Relaxed surfaces of Al3MgGeN5 (P21)

Miller indices refer to the conventional cell with roughly a = 6.4 Å, b = 5.1 Å, c = 13.7 Å, beta = 96.7°. A slab's termination, or an adsorbate's site, needn't be the most stable one. Unless it was free, the lattice is the bulk crystal's, which may come from another functional.

A (001) slab (12 Al, 4 Ge, 4 Mg and 20 N atoms), relaxed in PBEsol with the first 15 atoms held:
40
Lattice="5.0636 0 0 0 6.3627 0 0 0 26.1921" pbc="T T F"
Al 0 0.017 10.77
N 1.914 3.194 10.764
Al 5.058 3.166 10.781
N 1.918 6.348 10.81
Al 2.535 0.013 12.593
N 4.428 0.103 12.55
N 4.426 3.085 12.556
Al 2.533 3.175 12.573
N 1.883 1.599 13.373
Ge 0.015 1.593 13.454
N 2.069 4.772 13.536
Mg 5.026 4.776 13.532
Mg 2.495 1.593 15.334
N 4.599 1.59 15.272
Ge 2.534 4.771 15.367
Mg 2.59 3.184 7.175
N 4.584 3.188 7.216
N 4.413 6.36 7.346
Ge 2.677 0.003 7.602
Al 5.038 1.649 8.047
N 1.882 1.521 8.146
Al 5.037 4.717 8.063
N 1.881 4.847 8.14
N 4.459 1.594 9.9
Al 2.554 1.594 9.968
Al 2.549 4.77 9.955
N 4.453 4.771 9.951
N 4.4 4.772 15.482
Al 0.018 3.194 16.204
Al 0.018 6.35 16.204
N 1.894 3.291 16.275
N 1.894 6.253 16.272
N 4.401 0.077 18.012
N 4.401 3.104 18.013
Al 2.499 3.266 18.124
Al 2.5 6.279 18.122
Ge 0.13 1.591 18.559
N 1.873 1.591 18.754
Mg 0.058 4.772 18.986
N 2.059 4.773 19.023

A (10-2) slab (36 Al, 12 Ge, 12 Mg and 60 N atoms), relaxed in PBEsol:
120
Lattice="5.0636 0 0 0 17.582 0 0 0 29.2494" pbc="T T F"
Mg 2.559 4.351 7.156
N 4.563 4.444 7.182
N 4.428 7.512 7.725
N 1.87 2.624 7.847
Al 0.11 2.933 7.97
Al 2.657 7.47 7.991
N 4.421 10.587 8.216
Ge 5.041 5.851 8.254
N 1.865 5.882 8.359
Al 2.668 10.536 8.483
Mg 2.545 13.745 8.676
N 4.561 13.738 8.7
N 1.892 8.899 8.824
Al 5.04 8.943 8.777
Al 5.031 12.025 9.229
N 4.404 16.826 9.218
N 1.872 11.947 9.332
Al 2.626 16.851 9.438
N 4.393 2.262 9.502
Ge 2.529 2.376 9.515
Ge 5.015 15.155 9.735
N 1.842 15.259 9.861
N 4.423 5.616 10.044
Al 2.532 5.495 10.131
Al 5.056 0.663 10.229
N 1.875 0.75 10.168
N 4.446 8.605 10.629
Al 2.539 8.59 10.66
N 2.067 3.765 10.759
Mg 5.016 3.796 10.778
N 4.411 11.635 11.028
Ge 2.558 11.712 11.088
Al 5.046 6.922 11.242
N 1.908 6.906 11.283
N 4.4 14.997 11.523
N 1.888 10.056 11.636
Al 2.526 14.85 11.612
Al 5.052 10.023 11.723
Mg 2.493 0.431 12.125
N 4.599 0.462 12.107
N 2.05 13.108 12.217
Mg 5.012 13.171 12.229
Al 2.529 3.514 12.596
N 4.42 3.495 12.701
Al 5.046 16.282 12.712
N 1.872 16.17 12.792
N 4.44 6.589 13.022
Al 2.523 6.579 13.065
Ge 0.008 1.854 13.278
N 1.873 1.923 13.353
Mg 2.489 9.746 13.574
N 4.594 9.74 13.57
N 1.91 4.91 13.706
Al 5.058 4.926 13.757
Al 2.518 12.859 14.058
N 1.889 7.913 14.24
Al 5.058 7.981 14.174
N 4.403 12.803 14.17
N 4.392 15.845 14.436
Ge 2.527 15.946 14.521
Ge 5.058 11.159 14.729
N 1.86 11.261 14.813
N 4.421 1.611 15.009
Al 2.526 1.542 15.075
N 1.871 14.303 15.08
Al 5.05 14.247 15.191
Al 2.526 4.598 15.493
N 4.442 4.614 15.544
N 2.062 17.366 15.68
Mg 5.021 17.359 15.676
N 4.405 7.601 15.896
Ge 2.54 7.67 15.972
N 1.908 2.935 16.228
Al 5.055 2.944 16.185
N 1.888 6.028 16.548
Al 2.515 10.824 16.538
N 4.404 10.935 16.457
Al 5.061 6.009 16.653
Mg 2.48 13.934 17.02
N 4.582 13.997 17.033
N 2.067 9.061 17.142
Mg 5.025 9.093 17.124
Al 2.52 17.082 17.526
Al 5.058 12.256 17.638
N 4.42 17.05 17.614
N 1.869 12.109 17.726
Al 2.514 2.602 18.008
N 4.44 2.618 17.967
Ge 0.026 15.393 18.161
N 1.879 15.471 18.221
Mg 2.485 5.728 18.471
N 4.599 5.759 18.49
Al 0.007 0.934 18.59
N 1.914 0.919 18.62
Al 2.524 8.861 19.021
Al 0 4.028 19.119
N 4.407 8.773 19.082
N 1.891 3.907 19.206
N 4.374 11.847 19.389
Ge 2.484 11.951 19.515
Ge 5.061 7.147 19.734
N 1.862 7.261 19.747
Al 0.094 10.255 19.811
N 4.404 15.159 19.917
N 1.873 10.28 20.032
Al 2.499 15.081 20.02
N 4.423 0.624 20.425
Al 2.508 0.58 20.472
N 2.029 13.367 20.549
Mg 0.014 13.36 20.574
Al 0.136 16.57 20.766
N 4.397 3.642 20.89
Ge 2.509 3.673 20.995
N 1.889 16.518 21.034
Al 0.125 2.053 21.258
Al 2.642 6.59 21.279
N 4.402 6.899 21.403
N 1.896 2.012 21.524
N 2.031 5.079 22.067
Mg 0.027 5.173 22.093

A (100) slab (24 Al, 8 Ge, 8 Mg and 40 N atoms), relaxed in PBEsol with the first 31 atoms held:
80
Lattice="5.0636 0 0 0 13.7 0 0 0 26.5374" pbc="T T F"
Al 0.003 9.17 10.953
Al 2.531 7.359 11.16
N 4.449 7.403 11.187
Ge 0.015 3.857 11.588
N 1.883 3.939 11.585
Mg 2.495 1.99 11.807
N 4.599 2.052 11.797
Ge 0.002 12.112 12.224
N 1.867 12.243 12.207
Mg 2.494 10.289 12.432
N 4.601 10.294 12.436
Al 5.058 6.696 12.841
N 1.914 6.716 12.866
N 4.426 4.923 12.966
Al 2.533 4.917 13.058
Al 5.058 1.266 13.48
N 1.879 1.242 13.614
N 4.411 13.198 13.577
Al 2.526 13.174 13.711
Al 0.001 9.522 14.133
N 1.894 9.516 14.225
N 4.446 7.723 14.325
Al 2.526 7.744 14.35
N 2.069 4.145 14.755
Mg 5.026 4.15 14.759
N 4.399 2.196 14.984
Ge 2.534 2.327 14.967
N 2.067 12.387 15.394
Mg 5.027 12.449 15.384
N 4.415 10.5 15.606
Ge 2.547 10.582 15.603
N 1.845 0.535 7.246
N 4.39 12.441 7.192
Al 0.058 0.343 7.39
Al 2.662 12.63 7.544
N 1.891 8.773 7.85
N 4.427 6.948 8.082
Al 0.104 8.589 8.072
Al 2.653 7.158 8.262
Mg 0 3.44 8.435
N 2.023 3.416 8.471
N 4.383 1.52 8.627
Ge 2.491 1.665 8.585
Mg 5.028 11.686 8.961
N 2.061 11.654 9.05
Ge 2.543 9.869 9.222
N 4.411 9.761 9.271
N 1.903 6.281 9.7
Al 5.054 6.289 9.729
Al 2.523 4.482 9.886
N 4.415 4.564 10.003
N 1.884 0.838 10.191
Al 5.06 0.909 10.328
Al 2.528 12.816 10.533
N 4.422 12.837 10.63
N 1.901 9.125 10.829
N 1.919 7.023 15.993
Al 0.002 7.056 15.998
Al 2.54 5.243 16.235
N 4.433 5.325 16.353
N 1.873 1.584 16.545
Al 5.051 1.676 16.704
Al 2.506 13.544 16.878
N 4.385 13.625 17.017
N 1.894 9.879 17.2
Al 0.001 9.909 17.289
Al 2.523 8.138 17.452
N 4.436 8.142 17.474
N 1.873 4.617 17.94
Ge 5.043 4.5 17.969
Mg 2.536 2.68 18.134
N 4.556 2.774 18.097
Ge 0.131 12.627 18.309
N 1.857 12.943 18.516
N 4.562 11.009 18.723
Mg 2.545 11.06 18.764
Al 0.123 7.235 18.895
Al 2.64 5.834 19.088
N 1.892 7.471 19.086
N 4.416 5.646 19.337

A (10-1) slab (24 Al, 8 Ge, 8 Mg and 40 N atoms), relaxed in PBEsol with the first 28 atoms held:
80
Lattice="5.0636 0 0 0 14.4196 0 0 0 26.4062" pbc="T T F"
N 4.415 9.277 11.359
Ge 2.547 9.352 11.392
Al 5.058 14.223 11.405
N 1.879 14.143 11.515
Al 2.531 6.298 11.99
N 4.449 6.325 12.034
N 2.067 11.066 11.996
Mg 5.027 11.126 12.013
N 4.426 3.316 12.546
N 1.896 8.006 12.499
Al 2.533 3.27 12.626
Al 0.003 8.016 12.598
Ge 2.534 0.106 13.206
N 1.914 4.971 13.242
Al 5.058 4.964 13.21
N 4.399 14.4 13.164
N 2.069 1.833 13.813
Mg 5.026 1.836 13.819
Al 2.526 11.467 13.81
N 4.412 11.457 13.944
N 1.88 13.172 14.293
Mg 2.494 8.373 14.418
N 4.601 8.376 14.423
Al 5.058 13.162 14.427
Al 2.526 5.245 15.026
N 4.446 5.238 14.995
Ge 0.002 10.103 15.03
N 1.867 10.228 15.072
N 4.4 2.182 7.206
Ge 2.685 2.364 7.506
Mg 0.009 3.983 7.804
N 2.02 3.974 7.858
N 4.417 13.561 7.905
Al 2.643 13.64 8.085
N 1.861 0.865 8.191
Al 5.041 0.846 8.321
Mg 2.552 10.481 8.45
N 4.568 10.486 8.468
Ge 5.023 12.167 8.974
N 4.425 7.33 9.054
N 1.851 12.315 9.05
Al 2.66 7.371 9.318
Al 5.031 9.039 9.537
Al 2.536 4.315 9.631
N 4.425 4.321 9.723
N 1.875 8.995 9.652
Mg 2.491 1.21 10.25
N 4.615 1.243 10.207
N 1.892 5.976 10.221
Al 5.046 6.034 10.227
N 4.414 12.611 10.713
Ge 0.011 2.963 10.822
Al 2.539 12.5 10.844
N 1.882 3.046 10.88
Al 2.538 2.185 15.613
Al 0.015 6.96 15.588
N 1.897 6.868 15.688
N 4.434 2.172 15.752
Al 0.019 3.885 16.172
N 1.93 3.872 16.2
N 4.574 13.556 16.227
Mg 2.5 13.408 16.304
N 4.375 10.489 16.745
N 1.888 0.89 16.839
Ge 0.026 0.795 16.852
Al 2.477 10.429 16.935
Al 0.14 12.08 17.184
N 4.398 7.203 17.367
Ge 2.507 7.309 17.442
N 1.853 12.027 17.584
Al 2.526 4.248 18.043
N 4.446 4.209 18.022
Mg 0.021 9.038 17.986
N 2.029 8.956 17.963
Al 0.132 5.862 18.283
Al 2.641 1.402 18.434
N 1.903 5.919 18.529
N 4.429 1.154 18.563
Al 0.146 2.765 18.905
N 1.909 2.873 19.158

A (102) slab (36 Al, 12 Ge, 12 Mg and 60 N atoms), relaxed in PBEsol with the first 44 atoms held:
120
Lattice="5.0636 0 0 0 19.7517 0 0 0 27.4809" pbc="T T F"
N 4.449 6.17 11.547
Mg 5.027 12.733 11.543
Al 2.531 6.119 11.554
N 2.067 12.692 11.591
N 2.069 1.338 11.991
Mg 5.026 1.344 11.99
Al 2.526 14.511 11.97
N 4.412 14.629 12.034
Al 2.535 3.15 12.411
N 4.428 3.245 12.442
Al 0.001 9.684 12.455
N 1.894 9.737 12.529
Ge 2.547 11.438 12.906
Al 5.058 18.06 12.853
N 4.415 11.377 12.961
N 1.879 18.128 12.971
Ge 2.534 0.076 13.317
N 1.914 6.716 13.277
Al 5.058 6.684 13.271
N 4.399 19.737 13.413
N 1.867 15.154 13.617
Ge 0.002 15.064 13.714
N 4.446 8.424 13.753
Al 2.526 8.456 13.76
Ge 0.015 3.702 14.124
N 1.883 3.762 14.07
N 4.411 16.764 14.059
Al 2.526 16.831 14.178
N 4.426 5.402 14.501
Al 2.533 5.456 14.576
N 1.896 11.895 14.588
Al 0.003 11.99 14.619
N 1.88 0.511 14.997
Mg 2.494 13.796 15.041
N 4.601 13.802 15.04
Al 5.058 0.629 15.061
N 4.599 2.448 15.44
Mg 2.495 2.407 15.487
Al 0 9.021 15.476
N 1.918 8.97 15.484
Al 2.531 10.731 15.937
N 4.449 10.782 15.93
Mg 5.027 17.345 15.927
N 2.067 17.304 15.974
N 2.027 8.094 7.205
Mg 0.023 8.17 7.158
N 4.402 9.97 7.63
Mg 0.015 16.543 7.606
N 2.022 16.468 7.631
Al 2.641 9.691 7.792
N 4.399 18.352 8.046
N 1.89 5.117 8.107
Al 2.639 18.068 8.216
Al 0.121 5.17 8.39
Ge 2.507 6.828 8.439
N 4.395 6.795 8.536
N 1.871 13.494 8.555
Al 0.09 13.511 8.757
Ge 2.492 15.202 8.865
N 1.883 2.172 9.034
N 4.38 15.144 8.986
Al 0.12 2.165 9.193
N 1.862 10.548 9.229
Al 2.507 3.856 9.345
Ge 5.061 10.433 9.252
N 4.423 3.844 9.407
N 4.403 12.134 9.671
Ge 5.062 18.836 9.661
N 1.865 18.926 9.654
Al 2.521 12.227 9.751
N 4.406 0.79 10.093
Al 2.52 0.868 10.152
N 1.897 7.269 10.192
Al 0.005 7.416 10.242
N 1.879 15.632 10.607
Mg 2.489 9.173 10.673
N 4.602 9.208 10.658
Al 5.057 15.801 10.678
N 1.922 4.381 11.116
Mg 2.482 17.545 11.106
N 4.601 17.609 11.055
Al 0.022 4.431 11.165
Al 2.536 19.107 16.345
N 2.072 5.934 16.376
Mg 5.018 5.967 16.363
N 4.413 19.254 16.408
Al 2.533 7.733 16.798
N 4.427 7.88 16.846
Al 0.002 14.3 16.812
N 1.899 14.337 16.917
Al 5.052 2.898 17.287
Ge 2.559 16.046 17.282
N 4.423 15.974 17.341
N 1.872 2.996 17.366
N 1.901 11.312 17.638
Al 5.052 11.271 17.681
N 4.392 4.583 17.806
Ge 2.527 4.701 17.781
N 1.848 19.729 18.035
N 4.443 13.005 18.098
Al 2.53 13.028 18.161
Ge 5.019 19.64 18.161
Al 2.624 1.613 18.272
N 4.405 1.612 18.465
N 1.861 8.362 18.508
Ge 5.035 8.323 18.6
Al 2.635 9.996 18.683
N 4.416 10.041 18.933
N 1.885 16.481 19.009
Al 5.037 16.609 19.077
Al 0.105 5.452 19.239
N 1.866 5.175 19.399
Mg 2.547 18.36 19.399
N 4.563 18.37 19.373
Al 0.118 13.778 19.648
N 4.553 7.051 19.824
N 1.884 13.495 19.84
Mg 2.55 6.973 19.876
Al 2.647 15.121 20.037
N 4.413 15.289 20.268

A (10-3) slab (36 Al, 12 Ge, 12 Mg and 60 N atoms), relaxed in PBEsol:
120
Lattice="5.0636 0 0 0 22.1652 0 0 0 25.8992" pbc="T T F"
Mg 2.544 8.543 7.122
N 4.551 8.616 7.15
N 1.862 6.706 7.413
Mg 2.557 17.005 7.523
Al 0.102 6.973 7.605
N 4.56 17.089 7.576
N 1.87 15.159 7.762
Al 0.111 15.427 7.956
N 4.387 3.05 8.07
Al 2.613 2.972 8.239
N 4.403 11.5 8.335
N 1.861 1.338 8.386
Al 0.081 1.492 8.511
Ge 5.022 9.767 8.491
N 1.846 9.816 8.622
Al 2.624 11.464 8.554
N 4.425 19.955 8.832
Ge 5.043 18.209 8.94
N 4.391 5.983 8.958
Ge 2.522 6.058 8.971
N 1.866 18.221 9.042
Al 2.645 19.861 9.075
N 1.874 4.325 9.251
Al 5.048 4.262 9.309
N 4.395 14.398 9.277
Ge 2.529 14.51 9.319
Al 5.057 12.67 9.623
N 1.878 12.771 9.574
Al 2.518 0.634 9.968
N 4.426 0.626 9.983
Al 2.52 8.99 10.241
N 4.405 9.167 10.181
N 1.903 21.032 10.249
Al 5.059 21.026 10.233
N 2.065 7.153 10.479
Mg 5.005 7.216 10.542
N 4.426 17.569 10.631
Al 2.532 17.427 10.676
N 2.07 15.588 10.847
Mg 5.018 15.614 10.86
Mg 2.478 3.628 11.121
N 4.6 3.617 11.116
N 1.892 1.677 11.429
Al 5.06 1.774 11.393
Mg 2.494 11.99 11.408
N 4.603 12.031 11.398
Al 5.048 10.171 11.629
N 1.876 10.045 11.682
Al 2.536 20.33 11.923
N 4.447 20.337 11.922
N 1.914 18.53 12.131
Al 5.053 18.555 12.107
Al 2.515 6.539 12.233
N 4.402 6.459 12.355
Ge 5.058 4.738 12.568
Al 2.531 14.914 12.573
N 1.861 4.819 12.677
N 4.423 14.869 12.653
Ge 0.01 13.131 12.843
N 1.876 13.188 12.924
N 4.408 1.007 12.975
Ge 2.542 1.063 13.057
N 4.393 9.375 13.222
N 1.891 21.491 13.246
Ge 2.526 9.456 13.331
Al 5.063 21.445 13.326
N 1.87 7.736 13.544
Al 5.047 7.656 13.667
Al 2.522 17.805 13.792
N 4.445 17.829 13.768
Al 0.004 16.03 13.976
N 1.915 16.023 13.977
N 4.408 4.15 14.217
Al 2.516 4.024 14.27
N 2.071 2.164 14.501
Mg 5.026 2.204 14.491
Al 2.528 12.421 14.506
N 4.424 12.518 14.47
N 2.069 10.578 14.783
Mg 5.01 10.567 14.778
Mg 2.486 20.746 15.039
N 4.602 20.772 15.052
Al 0 18.933 15.223
N 1.895 18.791 15.268
Mg 2.473 6.979 15.357
N 4.597 7.041 15.42
N 1.874 5.028 15.718
Al 5.052 5.205 15.658
Al 2.527 15.334 15.667
N 4.435 15.328 15.651
N 1.894 13.569 15.916
Al 5.05 13.561 15.931
N 4.41 1.424 16.325
Al 2.526 1.525 16.277
Al 2.516 9.933 16.591
N 4.405 9.87 16.649
Ge 5.061 21.85 16.58
N 1.863 21.962 16.622
Al 0.113 16.499 16.824
Ge 5.053 8.136 16.928
N 1.859 8.212 16.941
N 4.398 18.139 16.857
Ge 2.511 18.151 16.959
N 1.893 16.405 17.067
Al 0.092 2.731 17.345
N 4.378 4.378 17.277
Ge 2.49 4.427 17.408
Al 2.613 12.702 17.388
N 4.392 12.857 17.514
N 1.871 2.695 17.565
Al 0.081 11.223 17.66
N 1.856 11.145 17.829
Al 2.642 20.933 17.944
N 4.402 21.2 18.138
Al 2.634 7.222 18.294
N 2.028 19.271 18.323
Mg 0.025 19.355 18.377
N 4.394 7.489 18.486
N 2.019 5.578 18.749
Mg 0.012 5.652 18.777
